Relaxed point defects in HfTiN2 (R-3m)

Each is one defect in a periodic cell, named by the atoms that it adds and removes. Nearby atoms may have rearranged, and its site needn't be the most stable one. Unless it was free, the lattice is the bulk crystal's, which may come from another functional.

Cu in place of one Hf atom (CuHf14N30Ti15), relaxed in r2SCAN:
60
Lattice="4.6791 -6.3034 -5.0355 3.1194 -7.2039 5.0355 -7.7985 -0.9005 -5.0355" pbc="T T T"
Cu -3.118 -7.203 -9.803
Ti -1.586 -8.092 -7.586
Ti -3.119 -5.433 -7.577
N -1.546 -9.905 -6.331
N -3.116 -7.202 -6.332
N 0.012 -7.207 -6.331
N -4.683 -4.499 -6.339
Hf -3.127 -3.59 -5.054
Hf -3.105 -9.013 -5.039
Hf 0.02 -9.009 -5.033
Hf -4.684 -6.29 -5.038
Hf -1.543 -6.301 -5.042
Hf 1.63 -6.298 -5.04
Hf -6.263 -3.536 -5.046
N 0.018 -10.821 -3.75
N -4.699 -2.683 -3.763
N 1.605 -13.48 -3.699
N 3.119 -10.8 -3.749
N -1.556 -8.103 -3.742
N 1.575 -8.104 -3.741
N 4.676 -8.148 -3.697
N -3.119 -5.399 -3.745
N 0.014 -5.407 -3.74
N 3.093 -5.382 -3.692
N -1.56 -2.696 -3.738
Ti -1.498 -9.932 -2.558
Ti -4.682 -4.435 -2.553
Ti -3.185 -1.82 -2.551
Ti 3.199 -12.576 -2.494
Ti 4.685 -9.972 -2.487
Ti 1.593 -9.919 -2.513
Ti -3.163 -7.232 -2.498
Ti 0.006 -7.196 -2.521
Ti 3.144 -7.184 -2.525
Ti -1.578 -4.49 -2.529
Ti 1.503 -4.476 -2.481
N -3.095 -9.014 -1.354
N -4.665 -6.266 -1.35
N 1.568 -11.707 -1.3
N 4.705 -11.719 -1.284
N -0.004 -8.997 -1.302
N 3.129 -9.004 -1.295
N -1.565 -6.297 -1.302
N 1.563 -6.299 -1.299
N -3.114 -3.6 -1.297
N -0.01 -3.586 -1.296
N -1.588 -0.918 -1.346
Hf 6.276 -10.864 -0.018
Hf 3.131 -10.809 0.02
Hf -1.626 -8.107 -0.019
Hf 1.548 -8.102 0.002
Hf -3.146 -5.441 -0.008
Hf -0.006 -5.397 0.005
Hf -1.526 -2.658 -0.014
N 4.693 -9.906 1.298
N -0.007 -7.2 1.291
N 3.123 -7.202 1.288
N 1.556 -4.493 1.292
Ti 3.126 -8.938 2.552
Ti 1.622 -6.332 2.564

Cu in place of one Ti atom (CuHf15N30Ti14), relaxed in r2SCAN:
60
Lattice="4.6791 -6.3034 -5.0355 3.1194 -7.2039 5.0355 -7.7985 -0.9005 -5.0355" pbc="T T T"
Ti -1.568 -8.088 -7.554
Ti -3.119 -5.425 -7.553
N -1.568 -9.904 -6.32
N -3.115 -7.203 -6.314
N -0.009 -7.197 -6.331
N -4.683 -4.512 -6.326
Hf 0.031 -9.02 -5.09
Hf -3.125 -3.571 -5.081
Hf -3.131 -8.99 -4.991
Hf 3.132 -9.007 -5.011
Hf -4.667 -6.322 -4.984
Hf -1.558 -6.304 -5.019
Hf 1.562 -6.299 -5.034
N 1.553 -13.51 -3.752
N -1.501 -8.149 -3.781
N -3.124 -5.326 -3.777
N 0.003 -10.805 -3.743
N 3.117 -10.817 -3.739
N 1.558 -8.103 -3.745
N 4.684 -8.092 -3.733
N 0 -5.399 -3.732
N 3.129 -5.412 -3.738
N -4.676 -2.7 -3.737
N -1.559 -2.704 -3.744
Cu -2.817 -7.016 -2.594
Ti 3.112 -12.617 -2.517
Ti -1.571 -9.885 -2.509
Ti 1.532 -9.894 -2.526
Ti 4.706 -9.924 -2.498
Ti 0.029 -7.24 -2.519
Ti 3.136 -7.186 -2.516
Ti -4.689 -4.533 -2.515
Ti -1.561 -4.457 -2.515
Ti 1.546 -4.494 -2.51
Ti -3.108 -1.812 -2.517
N 1.557 -11.719 -1.298
N 4.682 -11.706 -1.286
N -3.132 -9.077 -1.259
N -0.021 -8.996 -1.326
N 3.12 -8.996 -1.294
N -4.742 -6.276 -1.254
N 1.567 -6.307 -1.29
N -3.097 -3.612 -1.306
N -0.005 -3.601 -1.285
N -1.565 -0.91 -1.299
N -1.49 -6.262 -1.242
Hf 3.106 -10.802 -0.01
Hf -4.671 -8.098 -0.05
Hf -1.584 -8.107 -0.04
Hf 1.521 -8.122 -0.015
Hf -3.124 -5.418 -0.032
Hf 0.036 -5.394 0.029
Hf 1.561 -2.737 0.044
Hf 6.207 -10.791 0.059
N 4.65 -9.897 1.316
N -0.011 -7.205 1.295
N 3.053 -7.246 1.274
N 1.571 -4.518 1.332
Ti 3.131 -9.004 2.52
Ti 1.572 -6.283 2.526

Cu in place of one N atom (CuHf15N29Ti15), relaxed in r2SCAN:
60
Lattice="4.6791 -6.3034 -5.0355 3.1194 -7.2039 5.0355 -7.7985 -0.9005 -5.0355" pbc="T T T"
Hf -3.119 -7.207 -9.992
Ti -1.406 -8.19 -7.621
Ti -3.105 -5.22 -7.615
Cu -3.125 -7.204 -6.51
N -1.552 -9.929 -6.34
N 0.031 -7.198 -6.347
N -4.684 -4.476 -6.333
Hf -0.029 -8.988 -5.051
Hf 1.562 -6.303 -5.051
Hf -1.497 -6.267 -4.958
Hf -3.11 -3.627 -5.034
N 1.59 -13.486 -3.754
N -0.002 -10.762 -3.768
N 1.516 -8.126 -3.764
N 4.675 -8.139 -3.754
N 3.093 -5.385 -3.754
N -4.639 -2.723 -3.765
N 3.118 -10.804 -3.742
N -1.558 -8.109 -3.702
N -3.115 -5.396 -3.702
N 0.032 -5.387 -3.709
N -1.558 -2.697 -3.733
Ti 2.955 -7.299 -2.575
Ti 3.1 -12.615 -2.52
Ti -1.562 -9.903 -2.517
Ti 1.568 -9.913 -2.519
Ti 4.668 -9.872 -2.523
Ti -3.131 -7.207 -2.529
Ti -0.019 -7.191 -2.513
Ti -4.671 -4.501 -2.522
Ti -1.559 -4.508 -2.514
Ti 1.591 -4.526 -2.51
Ti -3.103 -1.796 -2.526
N 1.577 -11.682 -1.304
N 4.673 -11.705 -1.301
N -3.129 -8.992 -1.283
N 0.01 -9.009 -1.29
N 3.103 -9.031 -1.295
N -4.677 -6.32 -1.286
N -1.56 -6.304 -1.293
N 1.524 -6.309 -1.292
N -3.122 -3.596 -1.302
N -0.002 -3.607 -1.296
N -1.547 -0.895 -1.285
Hf 3.114 -10.803 0.003
Hf 6.237 -10.807 -0.014
Hf -1.553 -8.101 -0.004
Hf 1.578 -8.096 0.001
Hf -3.116 -5.401 -0.015
Hf 0 -5.405 0.012
Hf -1.562 -2.701 -0.011
Hf 1.557 -2.704 -0.013
Hf 4.672 -8.171 0.088
Hf 3.062 -5.373 0.091
N 4.68 -9.938 1.329
N 0.004 -7.206 1.3
N 3.106 -7.215 1.331
N 1.532 -4.489 1.332
Ti 3.111 -8.989 2.529
Ti 1.567 -6.328 2.52
